Relaxed crystal structures

Fe8O9(OH)6 (C2), relaxed in r2SCAN+U+rVV10:
{"group": "C2", "cell": {"a": 8.954, "b": 4.99, "c": 11.962, "beta": 100.76}, "sites": [["Fe", "4c", 0.0273, 0, 0.1233], ["Fe", "4c", 0.6859, -0.0055, 0.0688], ["Fe", "4c", 0.9022, 0.4991, 0.2752], ["Fe", "4c", 0.7362, -0.0014, 0.3081], ["O", "2a", 0, 0.305, 0], ["O", "4c", 0.8488, 0.8447, 0.0006], ["O", "4c", 0.7139, 0.6874, 0.1929], ["O", "4c", 0.865, 0.1552, 0.1925], ["O", "4c", 0.5587, 0.1513, 0.1958], ["O", "4c", 0.915, 0.8112, 0.3866], ["O", "4c", 0.7809, 0.3383, 0.3902], ["O", "4c", 0.087, 0.314, 0.3831], ["H", "4c", 0.9982, 0.9381, 0.3964], ["H", "4c", 0.7038, 0.4732, 0.3947], ["H", "4c", 0.1088, 0.3572, 0.4646]]}

Fe8O9(OH)6 (P1), relaxed in r2SCAN+U+rVV10:
{"group": "P1", "cell": {"a": 5.107, "b": 5.016, "c": 11.802, "alpha": 90.09, "beta": 89.84, "gamma": 119.54}, "sites": [["Fe", "1a", 0, 0, 0.122], ["Fe", "1a", 0.0103, 0.0062, 0.8761], ["Fe", "1a", 0.3397, 0.6676, 0.0673], ["Fe", "1a", 0.6692, 0.3315, 0.93], ["Fe", "1a", 0.6684, 0.3369, 0.2734], ["Fe", "1a", 0.3402, 0.6684, 0.7236], ["Fe", "1a", 0.3292, 0.6667, 0.3051], ["Fe", "1a", 0.6889, 0.3444, 0.6915], ["O", "1a", 0.3086, 0.0005, -0.0037], ["O", "1a", 0.0059, 0.3082, -0.0039], ["O", "1a", 0.7017, 0.698, -0.0031], ["O", "1a", 0.0263, 0.6628, 0.1896], ["O", "1a", 0.339, 0.3606, 0.1889], ["O", "1a", 0.6414, 0.9789, 0.1891], ["O", "1a", 0.6737, 0.0255, 0.8037], ["O", "1a", 0.371, 0.3404, 0.8041], ["O", "1a", 0.9878, 0.6471, 0.8018], ["O", "1a", 0.9863, 0.3357, 0.3858], ["O", "1a", 0.6683, 0.6587, 0.3769], ["O", "1a", 0.352, 0.0208, 0.3791], ["O", "1a", 0.3591, 0.9987, 0.61], ["O", "1a", 0.6427, 0.6605, 0.6086], ["O", "1a", 0.0222, 0.3261, 0.6151], ["H", "1a", -0.0154, 0.1404, 0.3796], ["H", "1a", 0.6438, 0.6155, 0.4583], ["H", "1a", 0.395, 0.0301, 0.4604], ["H", "1a", 0.0345, 0.3751, 0.5335], ["H", "1a", 0.2039, 1.0574, 0.6148], ["H", "1a", 0.7984, 0.8752, 0.6066]]}

Fe10O13(OH)2Br2 (C2), relaxed in r2SCAN+U+rVV10:
{"group": "C2", "cell": {"a": 8.721, "b": 5.095, "c": 17.812, "beta": 99.46}, "sites": [["Fe", "4c", 0.0292, 0, 0.0823], ["Fe", "4c", 0.6806, 0.003, 0.0468], ["Fe", "4c", 0.8931, 0.5112, 0.1831], ["Fe", "4c", 0.7495, 0.0102, 0.2076], ["Fe", "4c", 0.1093, 0.9776, 0.2995], ["O", "2a", 0, 0.305, 0], ["O", "4c", 0.8471, 0.8496, 0.0002], ["O", "4c", 0.7105, 0.6986, 0.1308], ["O", "4c", 0.8683, 0.1642, 0.1295], ["O", "4c", 0.558, 0.1503, 0.1291], ["O", "4c", 0.9273, 0.818, 0.2541], ["O", "4c", 0.7686, 0.3422, 0.2557], ["O", "4c", 0.0913, 0.3509, 0.2693], ["H", "4c", 0.0769, 0.4527, 0.3138], ["Br", "4c", 0.1447, -0.1094, 0.4282]]}

Fe9O11(OH)4Br (P1), relaxed in r2SCAN+U+rVV10:
{"group": "P1", "cell": {"a": 5.07, "b": 5.044, "c": 15.304, "alpha": 91.26, "beta": 80.65, "gamma": 119.47}, "sites": [["Fe", "1a", 0.9472, 0.9746, 0.0978], ["Fe", "1a", 0.0704, 0.0204, 0.9056], ["Fe", "1a", 0.3091, 0.6498, 0.0556], ["Fe", "1a", 0.7052, 0.343, 0.9468], ["Fe", "1a", 0.5451, 0.2798, 0.2142], ["Fe", "1a", 0.4598, 0.7055, 0.7881], ["Fe", "1a", 0.1854, 0.6035, 0.2433], ["Fe", "1a", 0.828, 0.3657, 0.7589], ["Fe", "1a", 0.2522, 0.0928, 0.6533], ["O", "1a", 0.3141, -0.0046, -0.0015], ["O", "1a", 0.0106, 0.3035, -0.0015], ["O", "1a", 0.706, 0.6935, -0.0002], ["O", "1a", 0.9422, 0.6263, 0.1505], ["O", "1a", 0.2547, 0.3223, 0.1497], ["O", "1a", 0.5537, 0.9361, 0.15], ["O", "1a", 0.7657, 0.0453, 0.8479], ["O", "1a", 0.4672, 0.3687, 0.8483], ["O", "1a", 0.0719, 0.6704, 0.8463], ["O", "1a", 0.8049, 0.2611, 0.3002], ["O", "1a", 0.4962, 0.5839, 0.2982], ["O", "1a", 0.1759, 0.9478, 0.3004], ["O", "1a", 0.5348, 0.0451, 0.701], ["O", "1a", 0.2166, 0.4119, 0.7018], ["O", "1a", 0.8522, 0.7219, 0.6861], ["H", "1a", 0.8075, 0.0698, 0.3036], ["H", "1a", 0.4491, 0.5098, 0.3596], ["H", "1a", 0.2229, 0.9684, 0.3598], ["H", "1a", 0.7474, 0.6651, 0.6353], ["Br", "1a", 0.4338, 0.2055, 0.4995]]}

Fe2O2(OH)2·H2O (P21), relaxed in r2SCAN+U+rVV10:
{"group": "P2_1", "cell": {"a": 4.644, "b": 3.007, "c": 12.425, "beta": 90.19}, "sites": [["Fe", "2a", 0.5541, 0.2488, 0.117], ["Fe", "2a", 0.0531, 0.75, 0.2838], ["O", "2a", 0.3079, 0.2493, 0.2421], ["O", "2a", 0.8054, 0.7491, 0.1583], ["O", "2a", 0.3051, 0.7489, 0.0438], ["O", "2a", 0.8176, 0.2534, 0.3546], ["O", "2a", 0.2731, 0.7679, 0.4409], ["H", "2a", 0.1045, 0.7489, 0.0696], ["H", "2a", 0.6241, 0.267, 0.3219], ["H", "2a", 0.2039, 0.7498, 0.5179], ["H", "2a", 0.3796, 1.0449, 0.4405]]}

Fe2O3·5H2O (C2), relaxed in r2SCAN+U+rVV10:
{"group": "C2", "cell": {"a": 10.148, "b": 5.887, "c": 6.123, "beta": 104.85}, "sites": [["Fe", "4c", 0.1804, 0.5, 0.0771], ["O", "2a", 0, 0.4088, 0], ["O", "4c", 0.2056, 0.7949, 0.0034], ["O", "4c", 0.2146, 0.4897, 0.4141], ["O", "4c", 0.0686, 0.0228, 0.2531], ["O", "2b", 0, 0.6886, 0.5], ["H", "4c", 0.1392, 0.5588, 0.4675], ["H", "4c", 0.3015, 0.5263, 0.5293], ["H", "4c", 0.0323, 0.1665, 0.1796], ["H", "4c", 0.1117, 0.9448, 0.1444], ["H", "4c", -0.0124, 0.7942, 0.3719]]}

Fe8O9(OH)6 (C2), relaxed in r2SCAN+U+rVV10:
{"group": "C2", "cell": {"a": 8.818, "b": 5.054, "c": 11.872, "beta": 99.68}, "sites": [["Fe", "4c", 0.029, 0, 0.1239], ["Fe", "4c", 0.3484, -0.0009, 0.0694], ["Fe", "4c", 0.2303, 0.4979, 0.2754], ["Fe", "4c", 0.4077, -0.0047, 0.3105], ["O", "2a", 0, 0.3053, 0], ["O", "4c", 0.1518, 0.8472, 0], ["O", "4c", 0.3763, 0.6911, 0.1943], ["O", "4c", 0.2256, 0.1551, 0.1934], ["O", "4c", 0.5331, 0.1524, 0.196], ["O", "4c", 0.256, 0.8221, 0.391], ["O", "4c", 0.4109, 0.3398, 0.3871], ["O", "4c", 0.0976, 0.3345, 0.3841], ["H", "4c", 0.1649, 0.9354, 0.3794], ["H", "4c", 0.3858, 0.3356, 0.4633], ["H", "4c", 0.1412, 0.3479, 0.4655]]}

Fe8O9(OH)6 (C2), relaxed in HSE06+D3:
{"group": "C2", "cell": {"a": 8.782, "b": 5.033, "c": 11.875, "beta": 100.15}, "sites": [["Fe", "4c", 0.0307, 0, 0.1238], ["Fe", "4c", 0.3489, -0.001, 0.0687], ["Fe", "4c", 0.2336, 0.4976, 0.2741], ["Fe", "4c", 0.4118, -0.0052, 0.3092], ["O", "2a", 0, 0.3061, 0], ["O", "4c", 0.1522, 0.8467, 0], ["O", "4c", 0.3789, 0.6907, 0.1936], ["O", "4c", 0.2274, 0.1553, 0.1926], ["O", "4c", 0.5359, 0.1532, 0.1954], ["O", "4c", 0.2623, 0.8223, 0.39], ["O", "4c", 0.4148, 0.339, 0.3855], ["O", "4c", 0.1023, 0.3382, 0.3832], ["H", "4c", 0.1703, 0.933, 0.3792], ["H", "4c", 0.3902, 0.3364, 0.4612], ["H", "4c", 0.1439, 0.3473, 0.4649]]}

Fe8O9(OH)6 (Pm), relaxed in r2SCAN+U+rVV10:
{"group": "Pm", "cell": {"a": 4.657, "b": 3.022, "c": 18.714, "beta": 98.11}, "sites": [["Fe", "1b", 0.4416, 0.5, 0.8133], ["Fe", "1a", 0.004, 0, 0.9216], ["Fe", "1b", 0.9768, 0.5, 0.078], ["Fe", "1a", 0.5394, 0, 0.1884], ["Fe", "1b", 0.7368, 0.5, 0.3453], ["Fe", "1a", 0.2985, 0, 0.4556], ["Fe", "1b", 0.278, 0.5, 0.6129], ["Fe", "1a", 0.8548, 0, 0.7191], ["O", "1b", 0.2468, 0.5, 0.8997], ["O", "1a", 0.6937, 0, 0.8344], ["O", "1b", 0.7804, 0.5, 0.9687], ["O", "1a", 0.7425, 0, 0.1045], ["O", "1b", 0.2756, 0.5, 0.1606], ["O", "1a", 0.1971, 0, 0.0293], ["O", "1b", 0.8153, 0.5, 0.2369], ["O", "1b", 0.5318, 0.5, 0.4279], ["O", "1a", 1.0006, 0, 0.3719], ["O", "1a", 0.4599, 0, 0.2956], ["O", "1b", 0.0793, 0.5, 0.5035], ["O", "1a", 0.0338, 0, 0.6331], ["O", "1b", 0.5673, 0.5, 0.6995], ["O", "1a", 0.4979, 0, 0.5638], ["O", "1b", 0.0856, 0.5, 0.76], ["H", "1b", 0.5676, 0.5, 0.953], ["H", "1a", 0.4078, 0, 0.046], ["H", "1b", 0.0072, 0.5, 0.2206], ["H", "1a", 0.2689, 0, 0.3126], ["H", "1b", 0.8688, 0.5, 0.4873], ["H", "1a", 0.7103, 0, 0.5791]]}

Fe8O9(OH)6 (C2/m), relaxed in r2SCAN+U+rVV10:
{"group": "C2/m", "cell": {"a": 38.6, "b": 2.967, "c": 4.643, "beta": 93.81}, "sites": [["Fe", "4i", 0.082, 0, 0.3637], ["Fe", "4i", 0.2121, 0, 0.0316], ["Fe", "4i", 0.3416, 0, 0.4979], ["Fe", "4i", 0.4696, 0, 0.1662], ["O", "2a", 0, 0, 0], ["O", "4i", 0.043, 0, 0.5923], ["O", "4i", 0.1343, 0, 0.2412], ["O", "4i", 0.1718, 0, 0.7614], ["O", "4i", 0.2641, 0, 0.2045], ["O", "4i", 0.3013, 0, 0.724], ["O", "4i", 0.3934, 0, 0.3784], ["O", "4i", 0.431, 0, 0.8954], ["H", "4i", 0.1427, 0, 0.0455], ["H", "4i", 0.2724, 0, 0.4097], ["H", "4i", 0.4011, 0, 0.1809]]}

Fe8O9(OH)6 (C2/m), relaxed in r2SCAN+U+rVV10:
{"group": "C2/m", "cell": {"a": 39.761, "b": 3.049, "c": 4.586, "beta": 93.09}, "sites": [["Fe", "4i", 0.7865, 0, 0.4646], ["Fe", "4i", 0.3385, 0, 0.9888], ["Fe", "4i", 0.912, 0, 0.1238], ["Fe", "4i", 0.4607, 0, 0.6632], ["O", "4i", 0.2635, 0, 0.7038], ["O", "4i", 0.2996, 0, 0.2232], ["O", "4i", 0.8254, 0, 0.7349], ["O", "4i", 0.8617, 0, 0.2484], ["O", "4i", 0.3884, 0, 0.864], ["O", "4i", 0.4244, 0, 0.3754], ["O", "4i", 0.9504, 0, 0.888], ["O", "2d", 0, 0.5, 0.5], ["H", "4i", 0.2715, 0, 0.9111], ["H", "4i", 0.8536, 0, 0.4477], ["H", "4i", 0.3954, 0, 0.6616]]}

FeO(OH)·H2O (P21/c), relaxed in r2SCAN+U+rVV10:
{"group": "P2_1/c", "cell": {"a": 7.657, "b": 5.095, "c": 5.288, "beta": 103.23}, "sites": [["Fe", "4e", 0.1492, 0.9987, 0.2196], ["O", "4e", 0.0908, 0.8411, 0.8645], ["O", "4e", 0.2423, 0.3465, 0.0759], ["O", "4e", 0.4174, 0.8577, 0.2324], ["H", "4e", 0.1939, 0.4713, 0.1884], ["H", "4e", 0.5521, 0.8675, 0.313], ["H", "4e", 0.4092, 0.7942, 0.0565]]}

Fe3O4(OH)·2H2O (Cc), relaxed in r2SCAN+U+rVV10:
{"group": "Cc", "cell": {"a": 17.379, "b": 5.143, "c": 5.346, "beta": 97.65}, "sites": [["Fe", "4a", 0.9382, 0.745, 0.0509], ["Fe", "4a", 0.0654, 0.2587, 0.9698], ["Fe", "4a", 0.1489, 0.2268, 0.5587], ["O", "4a", 0.9605, 0.5908, 0.3966], ["O", "4a", 0.04, 0.094, 0.5944], ["O", "4a", 0.1097, 0.5541, 0.7649], ["O", "4a", 0.1717, 0.0973, 0.907], ["O", "4a", 0.2563, 0.6096, 0.0532], ["O", "4a", 0.8984, 0.0961, 0.2087], ["O", "4a", 0.8196, 0.6136, 0.0769], ["H", "4a", 0.9191, 0.2204, 0.0903], ["H", "4a", 0.7619, 0.6307, 0.0148], ["H", "4a", 0.8221, 0.5551, 0.2509], ["H", "4a", 0.3156, 0.6158, 0.1208], ["H", "4a", 0.2522, 0.5288, 0.8875]]}

Fe2O2(OH)2·H2O (P21), relaxed in r2SCAN+U+rVV10:
{"group": "P2_1", "cell": {"a": 3.012, "b": 4.488, "c": 12.453, "beta": 87.55}, "sites": [["Fe", "2a", 0.2305, 0.554, 0.1086], ["Fe", "2a", 0.7015, 0.051, 0.2868], ["O", "2a", 0.21, 0.3022, 0.2366], ["O", "2a", 0.7215, 0.7997, 0.1597], ["O", "2a", 0.7431, 0.2845, 0.0391], ["O", "2a", 0.184, 0.7979, 0.3562], ["O", "2a", 0.6711, 0.3056, 0.4341], ["H", "2a", 0.7346, 0.1015, 0.0851], ["H", "2a", 0.2168, 0.6099, 0.3143], ["H", "2a", 0.7187, 0.2624, 0.5108], ["H", "2a", -0.1622, 0.4885, 0.4205]]}

Fe3O3(OH)3·H2O (P21), relaxed in r2SCAN+U+rVV10:
{"group": "P2_1", "cell": {"a": 3.011, "b": 4.464, "c": 17.407, "beta": 88.22}, "sites": [["Fe", "2a", 0.7384, 0.0548, 0.0644], ["Fe", "2a", 0.2103, 0.554, 0.2195], ["Fe", "2a", 0.6896, 0.051, 0.3475], ["O", "2a", 0.2452, 0.2992, 0.0269], ["O", "2a", 0.2295, 0.7835, 0.1139], ["O", "2a", 0.7195, 0.2837, 0.1699], ["O", "2a", 0.7037, 0.8005, 0.2562], ["O", "2a", 0.1958, 0.3029, 0.3114], ["O", "2a", 0.1752, 0.7971, 0.397], ["O", "2a", 0.6671, 0.306, 0.4529], ["H", "2a", 0.2355, 0.6, 0.0807], ["H", "2a", 0.7132, 0.0995, 0.2029], ["H", "2a", 0.2058, 0.6084, 0.3668], ["H", "2a", 0.7192, 0.2615, 0.5076], ["H", "2a", 0.8335, 0.4899, 0.4432]]}

Fe3O3(OH)3·H2O (P212121), relaxed in r2SCAN+U+rVV10:
{"group": "P2_12_12_1", "cell": {"a": 4.625, "b": 3.011, "c": 34.814}, "sites": [["Fe", "4a", 0.451, 0, 0.0296], ["Fe", "4a", 0.5567, 0.4999, 0.1131], ["Fe", "4a", 0.054, 0.0012, 0.1728], ["O", "4a", 0.2017, 0.5, 0.0148], ["O", "4a", 0.7004, 0.5, 0.0558], ["O", "4a", 0.3078, 0, 0.087], ["O", "4a", 0.8078, 0.0003, 0.1279], ["O", "4a", 0.3095, 0.5005, 0.1579], ["O", "4a", 0.8174, 0.5045, 0.1981], ["O", "4a", 0.2733, 0.0185, 0.2289], ["H", "4a", 0.9022, 0.5, 0.0467], ["H", "4a", 0.1063, 0, 0.0963], ["H", "4a", 0.6236, 0.5182, 0.1863], ["H", "4a", 0.2037, 0.0009, 0.2564], ["H", "4a", 0.3817, 0.2937, 0.2288]]}

Fe3O3(OH)3·H2O (P1), relaxed in r2SCAN+U+rVV10:
{"group": "P1", "cell": {"a": 4.549, "b": 3.008, "c": 17.424, "alpha": 90.02, "beta": 90, "gamma": 89.98}, "sites": [["Fe", "1a", 0.451, 0, 0.0603], ["Fe", "1a", 0.9501, 0.4997, 0.9366], ["Fe", "1a", 0.5547, 0.5003, 0.2266], ["Fe", "1a", 0.0516, 0.0019, 0.3478], ["Fe", "1a", 0.4507, -0.0007, 0.7806], ["Fe", "1a", 0.9547, 0.5004, 0.6559], ["O", "1a", 0.2021, 0.5, 0.0276], ["O", "1a", 0.7062, -0.0001, 0.9716], ["O", "1a", 0.7035, 0.5, 0.1125], ["O", "1a", 0.3029, 0.0003, 0.1742], ["O", "1a", 0.8072, 0.0006, 0.2571], ["O", "1a", 0.3091, 0.501, 0.317], ["O", "1a", 0.8123, 0.5053, 0.3981], ["O", "1a", 0.2753, 0.0151, 0.4594], ["O", "1a", 0.2181, -0.0004, 0.8865], ["O", "1a", 0.718, 0.4995, 0.8306], ["O", "1a", 0.205, 0.4996, 0.7456], ["O", "1a", 0.6993, -0.0002, 0.6891], ["O", "1a", 0.1954, 0.0028, 0.606], ["O", "1a", 0.7312, 0.5141, 0.545], ["H", "1a", 0.9063, 0.5, 0.0922], ["H", "1a", 0.0987, 0.0004, 0.1936], ["H", "1a", 0.6164, 0.5199, 0.3735], ["H", "1a", 0.2083, 0.0019, 0.5146], ["H", "1a", 0.3949, 0.2811, 0.4586], ["H", "1a", 0.4, -0.0003, 0.9184], ["H", "1a", 0.8998, 0.4993, 0.7985], ["H", "1a", 0.3889, 0.0173, 0.6319], ["H", "1a", 0.7995, 0.5025, 0.4899], ["H", "1a", 0.6087, 0.7773, 0.5459]]}
